Relaxed structures from a DFT study of the etch step (*O)2HfF2 + H2O(g) → (*O)HfF2(OH) + *OH (H2O breaking the Hf-O back bond; once the site has reacted with 1 HF; Hf in place of the reacting Si atom; the site also has a dative bond to *OH) on α-cristobalite SiO2(101) with 4.9 single silanols per nm²

They can include metastable forms, forms that only their symmetry keeps from distorting, and reference structures, such as a clean host or a free molecule. Many lattices were held, and may come from another functional. Learned potentials proposed many of the starting structures, and made any amorphous part.

A slab (1 F, 15 H, 1 Hf, 63 O and 31 Si atoms), relaxed in r2SCAN+rVV10 with the first 40 atoms held:
111
Lattice="12.8567 0 0 -2.0524 12.6918 0 0 0 20" pbc="T T F"
H 7.08 2.814 6
H 3.353 5.987 6
H -0.375 9.16 6
H 8.755 12.333 6
H 1.73 0.184 6.474
H 10.859 3.357 6.474
H 7.132 6.53 6.474
H 3.405 9.703 6.474
O 5.86 1.102 7.332
O 2.133 4.275 7.332
O 11.262 7.448 7.332
O 7.535 10.621 7.332
Si 6.589 2.542 7.355
Si 2.862 5.715 7.355
Si -0.866 8.888 7.355
Si 8.264 12.061 7.355
Si 2.254 0.295 7.843
O 9.267 0.518 7.774
Si 11.383 3.467 7.843
O 5.539 3.691 7.774
Si 7.656 6.64 7.843
O 1.812 6.864 7.774
Si 3.929 9.813 7.843
O 10.941 10.037 7.774
O 0 2.816 7.898
O 9.129 5.989 7.898
O 5.402 9.162 7.898
O 1.675 12.335 7.898
Si 5.232 0.017 8.345
O 2.383 1.84 8.29
Si 1.505 3.19 8.345
O 11.512 5.013 8.29
Si 10.634 6.363 8.345
O 7.785 8.186 8.29
Si 6.907 9.536 8.345
O 4.058 11.358 8.29
O 7.806 2.577 8.414
O 4.078 5.75 8.414
O 0.351 8.923 8.414
O 9.481 12.096 8.414
Si 9.108 1.719 8.856
O 10.409 2.677 8.864
Si 5.379 4.892 8.854
O 6.681 5.847 8.864
Si 1.649 8.064 8.85
O 2.953 9.021 8.868
Si 10.777 11.238 8.85
O -0.773 12.189 8.866
O 5.23 0.615 9.849
O 1.548 3.874 9.804
O 10.675 7.023 9.815
O 6.9 10.149 9.84
O 5.201 4.301 10.348
O 1.438 7.486 10.343
O 10.548 10.668 10.344
O 8.944 1.159 10.365
Si 4.426 0.44 11.238
O 0.179 2.174 11.215
Si 0.886 3.628 11.247
O 9.115 5.443 11.204
Si 9.978 6.812 11.247
O 5.59 8.331 11.231
O 1.606 11.7 11.239
Si 6.237 9.816 11.274
O 3.382 1.665 11.425
O -0.177 4.799 11.569
O 9.008 8.057 11.569
O 5.121 10.905 11.683
Si 9.508 1.459 11.863
Si 5.683 4.438 11.89
Si 1.924 7.68 11.875
Si 11.041 10.868 11.872
O 10.965 0.803 12.076
O 9.656 3.048 12.125
O 7.178 3.86 12.106
O 3.395 7.063 12.082
O -0.383 10.149 12.08
O -1.594 12.428 12.233
Si 12.513 1.136 12.349
Si 8.706 4.339 12.322
O 2.022 9.251 12.264
Si 1.144 10.602 12.337
O 2.038 3.703 12.388
O 5.74 5.976 12.361
O 11.125 6.774 12.39
Si 4.947 7.381 12.388
O 7.388 9.945 12.416
O 5.443 0.525 12.491
Si 3.294 2.717 12.665
Si -0.407 5.908 12.73
O 4.652 3.58 12.797
O 0.868 6.901 12.827
Si 8.738 9.121 12.761
O 8.501 0.781 12.919
O 9.968 10.169 12.859
Hf 4.965 12.248 13.066
O -0.115 1.809 13.815
O 8.921 4.99 13.802
O 5.065 8.102 13.833
O 1.378 11.333 13.782
O 2.907 1.925 14.04
H 0.804 1.781 14.131
H 9.827 4.94 14.143
O -0.756 5.173 14.142
H 3.333 1.071 14.187
H 5.945 8.217 14.213
O 8.443 8.356 14.163
H -0.366 4.304 14.299
H 8.765 7.453 14.267
H 1.432 10.771 14.56
F 4.76 11.568 14.834

A slab (1 F, 15 H, 1 Hf, 63 O and 31 Si atoms), relaxed in r2SCAN+rVV10 with the first 40 atoms held:
111
Lattice="12.8567 0 0 -2.0524 12.6918 0 0 0 22.5" pbc="T T F"
H 7.08 2.814 6
H 3.353 5.987 6
H -0.375 9.16 6
H 8.755 12.333 6
H 1.73 0.184 6.474
H 10.859 3.357 6.474
H 7.132 6.53 6.474
H 3.405 9.703 6.474
O 5.86 1.102 7.332
O 2.133 4.275 7.332
O 11.262 7.448 7.332
O 7.535 10.621 7.332
Si 6.589 2.542 7.355
Si 2.862 5.715 7.355
Si -0.866 8.888 7.355
Si 8.264 12.061 7.355
Si 2.254 0.295 7.843
O 9.267 0.518 7.774
Si 11.383 3.467 7.843
O 5.539 3.691 7.774
Si 7.656 6.64 7.843
O 1.812 6.864 7.774
Si 3.929 9.813 7.843
O 10.941 10.037 7.774
O 0 2.816 7.898
O 9.129 5.989 7.898
O 5.402 9.162 7.898
O 1.675 12.335 7.898
Si 5.232 0.017 8.345
O 2.383 1.84 8.29
Si 1.505 3.19 8.345
O 11.512 5.013 8.29
Si 10.634 6.363 8.345
O 7.785 8.186 8.29
Si 6.907 9.536 8.345
O 4.058 11.358 8.29
O 7.806 2.577 8.414
O 4.078 5.75 8.414
O 0.351 8.923 8.414
O 9.481 12.096 8.414
Si 1.649 8.064 8.85
Si 10.777 11.238 8.85
Si 9.108 1.72 8.856
O 10.409 2.677 8.864
Si 5.379 4.892 8.854
O 6.681 5.847 8.863
O 2.953 9.021 8.868
O -0.773 12.19 8.866
O 5.234 0.615 9.848
O 1.551 3.874 9.804
O 10.677 7.024 9.814
O 6.899 10.15 9.84
O 5.201 4.302 10.349
O 1.439 7.485 10.343
O 10.549 10.667 10.343
O 8.944 1.159 10.365
Si 4.433 0.438 11.238
O 0.186 2.172 11.215
Si 0.893 3.626 11.248
O 9.126 5.437 11.202
Si 9.984 6.808 11.247
O 5.598 8.327 11.233
O 1.612 11.698 11.236
Si 6.241 9.814 11.276
O 3.387 1.662 11.425
O -0.171 4.797 11.573
O 9.01 8.05 11.572
O 5.124 10.899 11.692
Si 9.512 1.454 11.862
Si 5.687 4.436 11.89
Si 1.929 7.68 11.874
Si 11.046 10.864 11.869
O 10.97 0.799 12.069
O 9.659 3.042 12.13
O 7.183 3.858 12.1
O 3.4 7.062 12.078
O -0.377 10.147 12.074
O -1.59 12.424 12.231
Si 12.517 1.132 12.347
Si 8.711 4.336 12.321
O 2.029 9.25 12.263
Si 1.149 10.601 12.333
O 2.046 3.702 12.388
O 5.744 5.973 12.364
O 11.132 6.773 12.388
Si 4.951 7.378 12.389
O 7.396 9.945 12.414
O 5.448 0.521 12.492
Si 3.3 2.713 12.666
Si -0.401 5.909 12.732
O 4.659 3.576 12.798
O 0.875 6.902 12.829
Si 8.744 9.117 12.761
O 8.507 0.772 12.919
O 9.976 10.163 12.859
Hf 4.968 12.245 13.072
O -0.112 1.803 13.814
O 8.922 4.99 13.8
O 5.067 8.097 13.835
O 1.38 11.334 13.778
O 2.912 1.92 14.039
H 0.806 1.776 14.13
H 9.826 4.939 14.144
O -0.749 5.176 14.144
H 3.332 1.062 14.182
H 5.946 8.214 14.215
O 8.447 8.356 14.165
H -0.36 4.307 14.303
H 8.766 7.452 14.269
H 1.425 10.774 14.559
F 4.763 11.575 14.845

A slab (2 F, 16 H, 1 Hf, 63 O and 31 Si atoms), relaxed in r2SCAN+rVV10 with the first 40 atoms held:
113
Lattice="12.8567 0 0 -2.0524 12.6918 0 0 0 22.5" pbc="T T F"
H 7.08 2.814 6
H 3.353 5.987 6
H -0.375 9.16 6
H 8.755 12.333 6
H 1.73 0.184 6.474
H 10.859 3.357 6.474
H 7.132 6.53 6.474
H 3.405 9.703 6.474
O 5.86 1.102 7.332
O 2.133 4.275 7.332
O 11.262 7.448 7.332
O 7.535 10.621 7.332
Si 6.589 2.542 7.355
Si 2.862 5.715 7.355
Si -0.866 8.888 7.355
Si 8.264 12.061 7.355
Si 2.254 0.295 7.843
O 9.267 0.518 7.774
Si 11.383 3.467 7.843
O 5.539 3.691 7.774
Si 7.656 6.64 7.843
O 1.812 6.864 7.774
Si 3.929 9.813 7.843
O 10.941 10.037 7.774
O 0 2.816 7.898
O 9.129 5.989 7.898
O 5.402 9.162 7.898
O 1.675 12.335 7.898
Si 5.232 0.017 8.345
O 2.383 1.84 8.29
Si 1.505 3.19 8.345
O 11.512 5.013 8.29
Si 10.634 6.363 8.345
O 7.785 8.186 8.29
Si 6.907 9.536 8.345
O 4.058 11.358 8.29
O 7.806 2.577 8.414
O 4.078 5.75 8.414
O 0.351 8.923 8.414
O 9.481 12.096 8.414
Si 5.378 4.892 8.85
Si 10.78 11.238 8.85
Si 9.106 1.717 8.859
O 10.408 2.67 8.866
O 6.676 5.854 8.863
Si 1.649 8.063 8.852
O 2.952 9.025 8.865
O -0.772 12.191 8.863
O 1.558 3.892 9.794
O 10.637 7.036 9.812
O 6.916 10.161 9.834
O 5.269 0.601 9.855
O 5.198 4.285 10.331
O 1.458 7.48 10.343
O 10.567 10.667 10.342
O 8.916 1.104 10.355
H 5.381 11.923 10.783
O 0.174 2.215 11.191
Si 0.892 3.662 11.239
Si 4.478 0.466 11.266
O 9.121 5.486 11.264
Si 9.971 6.859 11.273
Si 6.284 9.95 11.299
O 1.633 11.741 11.261
O 5.403 8.61 11.377
O 3.475 1.723 11.459
O 5.315 11.294 11.521
O -0.157 4.844 11.559
O 9.007 8.111 11.61
Si 9.508 1.444 11.852
Si 5.7 4.511 11.856
Si 1.94 7.694 11.876
Si 11.08 10.901 11.861
O 10.98 0.807 12.021
O 9.637 3.042 12.032
O 7.171 3.891 12.085
O 3.403 7.066 12.114
O -0.347 10.18 12.078
O 5.794 6.088 12.186
O 2.06 9.273 12.224
O -1.556 12.469 12.178
Si 12.522 1.158 12.312
Si 8.707 4.333 12.332
Si 1.182 10.624 12.343
O 2.042 3.722 12.378
O 11.153 6.829 12.374
Si 4.946 7.437 12.427
O 7.419 10.015 12.426
O 5.523 0.51 12.483
Si 3.335 2.797 12.681
Si -0.398 5.947 12.728
O 4.653 3.724 12.807
O 0.879 6.94 12.836
Si 8.777 9.193 12.805
O 8.55 0.773 12.948
O 10.009 10.234 12.863
Hf 4.935 12.462 13.506
O -0.122 1.818 13.786
O 8.879 4.86 13.85
O 1.436 11.317 13.799
O 5.263 7.91 13.937
H 0.783 1.775 14.132
O 2.967 2.044 14.076
O -0.746 5.205 14.131
F 4.956 10.588 14.063
H 9.773 5.035 14.173
H 5.099 8.844 14.152
H -0.383 4.324 14.28
O 8.64 8.517 14.259
H 3.566 1.36 14.396
H 7.847 8 14.443
H 1.318 10.77 14.58
F 6.568 0.514 15.207

A slab (2 F, 16 H, 1 Hf, 63 O and 31 Si atoms), relaxed in r2SCAN+rVV10 with the first 40 atoms held:
113
Lattice="12.8567 0 0 -2.0524 12.6918 0 0 0 22.5" pbc="T T F"
H 7.08 2.814 6
H 3.353 5.987 6
H -0.375 9.16 6
H 8.755 12.333 6
H 1.73 0.184 6.474
H 10.859 3.357 6.474
H 7.132 6.53 6.474
H 3.405 9.703 6.474
O 5.86 1.102 7.332
O 2.133 4.275 7.332
O 11.262 7.448 7.332
O 7.535 10.621 7.332
Si 6.589 2.542 7.355
Si 2.862 5.715 7.355
Si -0.866 8.888 7.355
Si 8.264 12.061 7.355
Si 2.254 0.295 7.843
O 9.267 0.518 7.774
Si 11.383 3.467 7.843
O 5.539 3.691 7.774
Si 7.656 6.64 7.843
O 1.812 6.864 7.774
Si 3.929 9.813 7.843
O 10.941 10.037 7.774
O 0 2.816 7.898
O 9.129 5.989 7.898
O 5.402 9.162 7.898
O 1.675 12.335 7.898
Si 5.232 0.017 8.345
O 2.383 1.84 8.29
Si 1.505 3.19 8.345
O 11.512 5.013 8.29
Si 10.634 6.363 8.345
O 7.785 8.186 8.29
Si 6.907 9.536 8.345
O 4.058 11.358 8.29
O 7.806 2.577 8.414
O 4.078 5.75 8.414
O 0.351 8.923 8.414
O 9.481 12.096 8.414
Si 5.378 4.892 8.848
Si 9.104 1.716 8.858
O 10.408 2.669 8.867
O 6.676 5.854 8.864
Si 1.65 8.064 8.856
O 2.953 9.025 8.864
Si 10.778 11.239 8.851
O -0.773 12.191 8.863
O 5.283 0.604 9.849
O 1.563 3.863 9.811
O 10.64 7.034 9.813
O 6.915 10.164 9.832
O 5.199 4.284 10.33
O 10.55 10.683 10.347
O 8.895 1.105 10.35
O 1.467 7.491 10.352
H 5.297 11.859 10.784
Si 4.48 0.424 11.246
O 0.166 2.18 11.202
O 1.631 11.705 11.197
Si 0.907 3.617 11.26
O 9.154 5.452 11.258
Si 9.988 6.836 11.277
Si 6.297 9.931 11.299
O 5.436 8.577 11.366
O 3.471 1.677 11.457
O 5.307 11.254 11.543
O -0.125 4.808 11.596
O 9.011 8.075 11.627
Si 9.498 1.415 11.844
Si 5.719 4.496 11.849
Si 1.953 7.701 11.888
Si 11.082 10.879 11.864
O 10.964 0.752 11.973
O 9.653 3.009 12.048
O -0.34 10.165 12.032
O 7.189 3.872 12.065
O 3.418 7.068 12.116
O 5.804 6.066 12.204
O 2.074 9.277 12.246
O -1.558 12.445 12.232
Si 12.491 1.122 12.309
Si 8.726 4.308 12.328
Si 1.182 10.619 12.328
O 2.049 3.626 12.413
O 11.176 6.806 12.369
Si 4.964 7.424 12.429
O 7.436 10.001 12.42
O 5.522 0.449 12.463
Si 3.379 2.744 12.682
Si -0.374 5.934 12.743
O 4.679 3.694 12.8
O 0.9 6.929 12.84
Si 8.782 9.167 12.814
O 8.545 0.752 12.949
O 10.025 10.195 12.868
Hf 4.932 12.445 13.519
O -0.228 1.802 13.786
O 8.879 4.842 13.845
O 1.421 11.247 13.806
O 5.29 7.905 13.935
H 1.119 12.147 13.976
O 3.157 1.927 14.084
F 5.036 10.595 14.126
H 9.765 5.042 14.176
O -0.727 5.209 14.154
H 5.106 8.831 14.165
H 0.603 1.658 14.254
H -0.395 4.314 14.291
O 8.624 8.499 14.269
H 7.806 8.024 14.456
H 3.896 1.926 14.703
F 6.502 0.583 15.167

A slab (2 F, 16 H, 1 Hf, 63 O and 31 Si atoms), relaxed in r2SCAN+rVV10 with the first 40 atoms held:
113
Lattice="12.8567 0 0 -2.0524 12.6918 0 0 0 25" pbc="T T F"
H 7.08 2.814 6
H 3.353 5.987 6
H -0.375 9.16 6
H 8.755 12.333 6
H 1.73 0.184 6.474
H 10.859 3.357 6.474
H 7.132 6.53 6.474
H 3.405 9.703 6.474
O 5.86 1.102 7.332
O 2.133 4.275 7.332
O 11.262 7.448 7.332
O 7.535 10.621 7.332
Si 6.589 2.542 7.355
Si 2.862 5.715 7.355
Si -0.866 8.888 7.355
Si 8.264 12.061 7.355
Si 2.254 0.295 7.843
O 9.267 0.518 7.774
Si 11.383 3.467 7.843
O 5.539 3.691 7.774
Si 7.656 6.64 7.843
O 1.812 6.864 7.774
Si 3.929 9.813 7.843
O 10.941 10.037 7.774
O 0 2.816 7.898
O 9.129 5.989 7.898
O 5.402 9.162 7.898
O 1.675 12.335 7.898
Si 5.232 0.017 8.345
O 2.383 1.84 8.29
Si 1.505 3.19 8.345
O 11.512 5.013 8.29
Si 10.634 6.363 8.345
O 7.785 8.186 8.29
Si 6.907 9.536 8.345
O 4.058 11.358 8.29
O 7.806 2.577 8.414
O 4.078 5.75 8.414
O 0.351 8.923 8.414
O 9.481 12.096 8.414
Si 5.378 4.892 8.849
Si 10.78 11.238 8.849
Si 9.106 1.716 8.859
O 10.408 2.67 8.866
O 6.676 5.855 8.863
Si 1.65 8.063 8.851
O 2.952 9.025 8.866
O -0.772 12.191 8.863
O 1.557 3.893 9.794
O 10.637 7.037 9.812
O 6.915 10.159 9.835
O 5.268 0.6 9.855
O 5.197 4.286 10.331
O 1.456 7.48 10.343
O 10.568 10.664 10.341
O 8.916 1.104 10.354
H 5.369 11.913 10.783
O 0.176 2.214 11.192
Si 0.893 3.662 11.24
Si 4.477 0.463 11.266
O 9.12 5.482 11.259
Si 9.97 6.856 11.272
Si 6.283 9.946 11.3
O 1.63 11.739 11.258
O 5.403 8.605 11.377
O 3.473 1.72 11.46
O 5.313 11.288 11.525
O -0.157 4.843 11.562
O 9.004 8.107 11.612
Si 9.509 1.443 11.85
Si 5.699 4.509 11.856
Si 1.938 7.694 11.875
Si 11.08 10.899 11.86
O 10.981 0.805 12.018
O 9.636 3.04 12.033
O 7.17 3.89 12.085
O 3.401 7.063 12.111
O -0.348 10.178 12.08
O 5.791 6.085 12.192
O 2.06 9.273 12.223
O -1.556 12.467 12.175
Si 12.522 1.156 12.311
Si 8.706 4.332 12.33
Si 1.181 10.623 12.342
O 2.043 3.721 12.378
O 11.15 6.826 12.374
Si 4.942 7.435 12.428
O 7.417 10.01 12.429
O 5.521 0.504 12.484
Si 3.334 2.794 12.681
Si -0.399 5.947 12.73
O 4.653 3.719 12.806
O 0.876 6.942 12.836
Si 8.777 9.19 12.806
O 8.551 0.771 12.946
O 10.007 10.233 12.861
Hf 4.936 12.463 13.508
O -0.123 1.812 13.787
O 8.879 4.865 13.845
O 1.435 11.317 13.798
O 5.252 7.91 13.939
H 0.783 1.77 14.131
O 2.966 2.041 14.077
O -0.749 5.209 14.135
F 4.963 10.593 14.077
H 9.772 5.036 14.17
H 5.093 8.845 14.152
H -0.378 4.333 14.291
O 8.645 8.518 14.263
H 3.563 1.354 14.393
H 7.857 7.995 14.448
H 1.319 10.767 14.578
F 6.569 0.524 15.204

A slab (2 F, 18 H, 1 Hf, 64 O and 31 Si atoms), relaxed in r2SCAN+rVV10 with the first 40 atoms held:
116
Lattice="12.8567 0 0 -2.0524 12.6918 0 0 0 25" pbc="T T F"
H 7.08 2.814 6
H 3.353 5.987 6
H -0.375 9.16 6
H 8.755 12.333 6
H 1.73 0.184 6.474
H 10.859 3.357 6.474
H 7.132 6.53 6.474
H 3.405 9.703 6.474
O 5.86 1.102 7.332
O 2.133 4.275 7.332
O 11.262 7.448 7.332
O 7.535 10.621 7.332
Si 6.589 2.542 7.355
Si 2.862 5.715 7.355
Si -0.866 8.888 7.355
Si 8.264 12.061 7.355
Si 2.254 0.295 7.843
O 9.267 0.518 7.774
Si 11.383 3.467 7.843
O 5.539 3.691 7.774
Si 7.656 6.64 7.843
O 1.812 6.864 7.774
Si 3.929 9.813 7.843
O 10.941 10.037 7.774
O 0 2.816 7.898
O 9.129 5.989 7.898
O 5.402 9.162 7.898
O 1.675 12.335 7.898
Si 5.232 0.017 8.345
O 2.383 1.84 8.29
Si 1.505 3.19 8.345
O 11.512 5.013 8.29
Si 10.634 6.363 8.345
O 7.785 8.186 8.29
Si 6.907 9.536 8.345
O 4.058 11.358 8.29
O 7.806 2.577 8.414
O 4.078 5.75 8.414
O 0.351 8.923 8.414
O 9.481 12.096 8.414
Si 1.646 8.062 8.848
Si 10.78 11.238 8.848
Si 9.107 1.717 8.86
O 10.407 2.673 8.865
Si 5.378 4.894 8.853
O 6.677 5.855 8.862
O 2.953 9.019 8.867
O -0.774 12.192 8.863
O 1.552 3.867 9.806
O 10.657 7.042 9.81
O 6.92 10.166 9.835
O 5.269 0.586 9.86
O 1.412 7.462 10.325
O 10.564 10.658 10.338
O 8.929 1.113 10.358
O 5.205 4.326 10.352
H 5.335 11.889 10.911
O 0.126 2.202 11.206
O 9.142 5.455 11.214
Si 4.502 0.422 11.287
Si 0.888 3.628 11.251
Si 10 6.82 11.262
O 5.43 8.556 11.324
Si 6.295 9.909 11.293
O 1.635 11.708 11.257
O 3.504 1.686 11.495
O -0.148 4.821 11.577
O 9.021 8.053 11.631
O 5.349 11.232 11.626
Si 1.928 7.67 11.844
Si 9.475 1.45 11.87
Si 5.699 4.526 11.884
Si 11.088 10.896 11.852
O 9.649 3.047 12.05
O 3.393 7.019 12.01
O 10.938 0.784 12.093
O 7.177 3.916 12.101
O -0.345 10.181 12.073
O 2.074 9.243 12.186
O -1.578 12.464 12.174
Si 12.491 1.143 12.332
Si 8.719 4.34 12.319
O 5.792 6.095 12.28
O 2.037 3.663 12.39
O 11.163 6.795 12.379
Si 4.904 7.436 12.399
O 7.431 9.934 12.428
Si 1.193 10.591 12.354
O 5.561 0.433 12.486
Si 3.35 2.767 12.702
Si -0.38 5.927 12.741
O 4.654 3.718 12.815
O 0.895 6.919 12.836
Si 8.81 9.15 12.796
O 8.47 0.833 12.941
O 9.999 10.236 12.851
Hf 4.928 12.432 13.632
O -0.132 1.781 13.813
O 8.922 4.936 13.814
O 5.079 8.019 13.896
O 1.374 11.176 13.857
O 2.998 2.042 14.114
H 9.83 5.008 14.141
H 4.676 8.888 14.073
F 4.239 10.612 14.095
H 0.774 1.724 14.154
O -0.74 5.203 14.152
H -0.318 4.359 14.35
O 8.669 8.546 14.289
H 2.165 10.867 14.317
H 8.173 7.73 14.414
H 7.559 11.808 14.38
H 3.641 1.433 14.495
O 6.71 11.478 14.703
H 6.797 10.516 14.774
F 6.405 0.64 15.209

A slab (2 F, 18 H, 1 Hf, 64 O and 31 Si atoms), relaxed in r2SCAN+rVV10 with the first 40 atoms held:
116
Lattice="12.8567 0 0 -2.0524 12.6918 0 0 0 25" pbc="T T F"
H 7.08 2.814 6
H 3.353 5.987 6
H -0.375 9.16 6
H 8.755 12.333 6
H 1.73 0.184 6.474
H 10.859 3.357 6.474
H 7.132 6.53 6.474
H 3.405 9.703 6.474
O 5.86 1.102 7.332
O 2.133 4.275 7.332
O 11.262 7.448 7.332
O 7.535 10.621 7.332
Si 6.589 2.542 7.355
Si 2.862 5.715 7.355
Si -0.866 8.888 7.355
Si 8.264 12.061 7.355
Si 2.254 0.295 7.843
O 9.267 0.518 7.774
Si 11.383 3.467 7.843
O 5.539 3.691 7.774
Si 7.656 6.64 7.843
O 1.812 6.864 7.774
Si 3.929 9.813 7.843
O 10.941 10.037 7.774
O 0 2.816 7.898
O 9.129 5.989 7.898
O 5.402 9.162 7.898
O 1.675 12.335 7.898
Si 5.232 0.017 8.345
O 2.383 1.84 8.29
Si 1.505 3.19 8.345
O 11.512 5.013 8.29
Si 10.634 6.363 8.345
O 7.785 8.186 8.29
Si 6.907 9.536 8.345
O 4.058 11.358 8.29
O 7.806 2.577 8.414
O 4.078 5.75 8.414
O 0.351 8.923 8.414
O 9.481 12.096 8.414
Si 1.646 8.062 8.849
Si 10.779 11.237 8.847
Si 9.104 1.719 8.854
O 10.409 2.669 8.868
Si 5.378 4.893 8.855
O 6.679 5.852 8.863
O 2.953 9.02 8.868
O -0.774 12.189 8.865
O 5.281 0.605 9.845
O 1.576 3.861 9.809
O 10.677 7.038 9.809
O 6.903 10.172 9.836
O 1.42 7.462 10.328
O 10.537 10.657 10.332
O 8.923 1.134 10.366
O 5.207 4.317 10.352
H 5.007 11.645 11.056
O 0.222 2.144 11.202
O 9.211 5.411 11.206
O 1.752 11.654 11.25
Si 4.592 0.385 11.303
Si 0.954 3.586 11.267
Si 10.048 6.792 11.27
O 5.538 8.464 11.304
Si 6.359 9.847 11.317
O 3.562 1.605 11.579
O -0.104 4.749 11.621
O 9.058 8 11.66
Si 9.563 1.445 11.823
Si 1.97 7.638 11.84
Si -1.727 10.84 11.828
O 5.364 11.097 11.769
Si 5.736 4.484 11.877
O -0.288 10.13 11.928
O 11.008 0.765 12.024
O 7.223 3.873 12.046
O 3.442 6.989 11.959
O 9.685 3.018 12.097
O 2.115 9.202 12.222
O -1.525 12.402 12.188
Si 12.566 1.091 12.32
Si 8.748 4.323 12.314
O 5.831 6.039 12.309
Si 1.222 10.552 12.32
O 5.742 0.371 12.407
O 2.109 3.617 12.397
O 11.226 6.756 12.37
Si 4.949 7.387 12.385
O 7.514 9.903 12.418
Si 3.413 2.721 12.751
O 4.725 3.662 12.827
Si -0.329 5.885 12.756
O 0.959 6.862 12.836
Si 8.87 9.109 12.825
O 10.099 10.15 12.858
O 8.623 0.744 12.987
H 9.157 0.167 13.616
O -0.107 1.735 13.802
O 8.906 4.919 13.811
O 1.27 11.165 13.82
Hf 4.85 12.208 13.784
O 5.092 7.979 13.881
H 4.633 8.807 14.094
H 0.771 1.64 14.198
O 3.075 2.048 14.189
H 9.802 5.033 14.156
O -0.701 5.195 14.18
F 3.951 10.52 14.19
O 8.742 8.496 14.312
H -0.279 4.358 14.4
H 1.997 10.844 14.367
H 8.118 7.777 14.458
H 3.755 1.511 14.615
O 6.582 11.663 14.63
H 7.043 10.901 14.981
F 6.105 0.559 15.173

A slab (2 F, 18 H, 1 Hf, 64 O and 31 Si atoms), relaxed in r2SCAN+rVV10 with the first 40 atoms held:
116
Lattice="12.8567 0 0 -2.0524 12.6918 0 0 0 25" pbc="T T F"
H 7.08 2.814 6
H 3.353 5.987 6
H -0.375 9.16 6
H 8.755 12.333 6
H 1.73 0.184 6.474
H 10.859 3.357 6.474
H 7.132 6.53 6.474
H 3.405 9.703 6.474
O 5.86 1.102 7.332
O 2.133 4.275 7.332
O 11.262 7.448 7.332
O 7.535 10.621 7.332
Si 6.589 2.542 7.355
Si 2.862 5.715 7.355
Si -0.866 8.888 7.355
Si 8.264 12.061 7.355
Si 2.254 0.295 7.843
O 9.267 0.518 7.774
Si 11.383 3.467 7.843
O 5.539 3.691 7.774
Si 7.656 6.64 7.843
O 1.812 6.864 7.774
Si 3.929 9.813 7.843
O 10.941 10.037 7.774
O 0 2.816 7.898
O 9.129 5.989 7.898
O 5.402 9.162 7.898
O 1.675 12.335 7.898
Si 5.232 0.017 8.345
O 2.383 1.84 8.29
Si 1.505 3.19 8.345
O 11.512 5.013 8.29
Si 10.634 6.363 8.345
O 7.785 8.186 8.29
Si 6.907 9.536 8.345
O 4.058 11.358 8.29
O 7.806 2.577 8.414
O 4.078 5.75 8.414
O 0.351 8.923 8.414
O 9.481 12.096 8.414
Si 1.645 8.062 8.848
Si 10.781 11.238 8.849
Si 9.107 1.717 8.861
O 10.407 2.672 8.865
Si 5.378 4.895 8.853
O 6.677 5.855 8.862
O 2.954 9.018 8.867
O -0.773 12.192 8.863
O 1.553 3.871 9.803
O 10.662 7.04 9.81
O 6.919 10.163 9.837
O 5.268 0.588 9.86
O 1.407 7.463 10.324
O 10.568 10.663 10.341
O 8.93 1.113 10.36
O 5.202 4.326 10.35
H 5.382 11.918 10.921
O 0.119 2.21 11.199
Si 0.882 3.636 11.245
O 9.125 5.467 11.21
Si 4.5 0.427 11.286
Si 9.995 6.825 11.258
O 5.409 8.571 11.328
Si 6.289 9.913 11.295
O 1.629 11.715 11.261
O 3.503 1.693 11.488
O -0.154 4.829 11.564
O 9.024 8.066 11.616
O 5.356 11.248 11.623
Si 1.917 7.674 11.845
Si 9.47 1.462 11.872
Si 5.69 4.533 11.883
Si 11.082 10.907 11.858
O 9.64 3.06 12.045
O 3.381 7.021 12.013
O 10.933 0.801 12.107
O 7.167 3.924 12.108
O -0.352 10.194 12.089
O 2.063 9.247 12.184
O -1.586 12.476 12.178
Si 12.488 1.158 12.334
Si 8.709 4.352 12.317
O 5.782 6.104 12.272
O 2.029 3.671 12.385
O 11.151 6.791 12.383
Si 4.891 7.443 12.4
O 7.422 9.928 12.434
Si 1.19 10.599 12.36
O 5.555 0.441 12.49
Si 3.342 2.774 12.696
Si -0.389 5.925 12.737
O 4.641 3.73 12.814
O 0.881 6.924 12.835
Si 8.808 9.151 12.792
O 8.462 0.846 12.941
O 9.986 10.249 12.851
Hf 4.924 12.439 13.634
O -0.122 1.808 13.807
O 8.918 4.951 13.81
O 5.069 8.02 13.899
O 1.384 11.18 13.862
H 0.789 1.755 14.138
O 2.982 2.044 14.105
H 9.827 5.019 14.136
O -0.74 5.184 14.141
H 4.673 8.892 14.075
F 4.237 10.616 14.086
H -0.344 4.321 14.31
O 8.681 8.531 14.279
H 2.18 10.869 14.312
H 8.203 7.703 14.397
H 7.554 11.826 14.362
H 3.61 1.41 14.469
O 6.71 11.492 14.695
H 6.804 10.532 14.776
F 6.404 0.635 15.219
